Relaxed surfaces of Mo5O14Cl2 (Cm)

Miller indices refer to the conventional cell with roughly a = 5.4 Å, b = 44.2 Å, c = 7.4 Å, beta = 133.3°. A slab's termination, or an adsorbate's site, needn't be the most stable one. Unless it was free, the lattice is the bulk crystal's, which may come from another functional.

A (010) slab (4 Cl, 10 Mo and 28 O atoms), relaxed in r2SCAN with the first 18 atoms held:
42
Lattice="5.3798 0 0 -0.3031 5.3781 0 0 0 34.767" pbc="T T F"
O 3.789 1.053 13.511
O 0.949 3.742 13.511
O 1.099 1.053 14.475
O 3.639 3.742 14.475
Mo 0.977 1.169 16.134
Mo 3.516 3.858 16.134
O 5.099 2.358 16.352
O 2.259 5.048 16.351
O 2.459 2.312 16.663
O 4.999 5 16.664
O 1.195 0.963 18.509
O 3.734 3.652 18.507
O 3.937 0.914 18.822
O 1.095 3.603 18.827
Mo 2.678 2.106 19.039
Mo -0.165 4.795 19.039
O 2.56 2.222 20.696
O 5.089 4.911 20.696
O 5.246 2.221 7.291
O 2.405 4.91 7.291
Mo -0.012 2.106 8.948
Mo 2.526 4.795 8.948
O 1.247 0.914 9.164
O 3.785 3.603 9.164
O 3.885 0.963 9.478
O 1.044 3.652 9.478
O 5.15 2.311 11.324
O 2.309 5 11.323
O 2.41 2.358 11.634
O 4.948 5.047 11.635
Mo 3.667 1.169 11.852
Mo 0.826 3.858 11.852
Cl -0.072 2.196 22.997
Cl 2.36 4.887 22.994
O 4.256 0.764 25.24
O 1.618 1.322 25.237
Mo 5.114 2.647 25.239
O 3.607 3.451 25.241
O 0.845 3.988 25.238
Mo 2.378 5.37 25.239
Cl -0.068 2.198 27.481
Cl 2.354 4.894 27.485

A (010) slab (4 Cl, 10 Mo and 28 O atoms), relaxed in r2SCAN:
42
Lattice="5.3798 0 0 -0.3031 5.3781 0 0 0 36.0931" pbc="T T F"
O 3.788 1.053 7.265
O 0.948 3.742 7.266
Mo 3.669 1.166 8.922
Mo 0.827 3.855 8.922
O 2.409 2.357 9.141
O 4.948 5.047 9.141
O 5.15 2.31 9.451
O 2.31 4.998 9.452
O 3.886 0.961 11.304
O 1.045 3.65 11.302
O 1.248 0.913 11.613
O 3.786 3.602 11.618
Mo -0.011 2.105 11.832
Mo 2.526 4.794 11.832
O 5.251 2.22 13.49
O 2.401 4.908 13.489
Cl 2.621 2.194 15.805
Cl 5.049 4.887 15.801
O 1.568 0.761 18.047
O 4.309 1.319 18.047
Mo 2.426 2.643 18.047
O 0.919 3.449 18.047
O 3.538 3.984 18.047
Mo 5.07 5.366 18.047
Cl 2.621 2.194 20.289
Cl 5.049 4.887 20.292
O 5.251 2.22 22.603
O 2.401 4.908 22.604
Mo -0.011 2.105 24.261
Mo 2.526 4.794 24.261
O 1.248 0.913 24.48
O 3.786 3.602 24.475
O 3.886 0.961 24.789
O 1.045 3.65 24.792
O 5.15 2.31 26.642
O 2.31 4.998 26.641
O 2.409 2.357 26.952
O 4.948 5.047 26.952
Mo 3.669 1.166 27.171
Mo 0.827 3.855 27.171
O 3.788 1.053 28.828
O 0.948 3.742 28.828
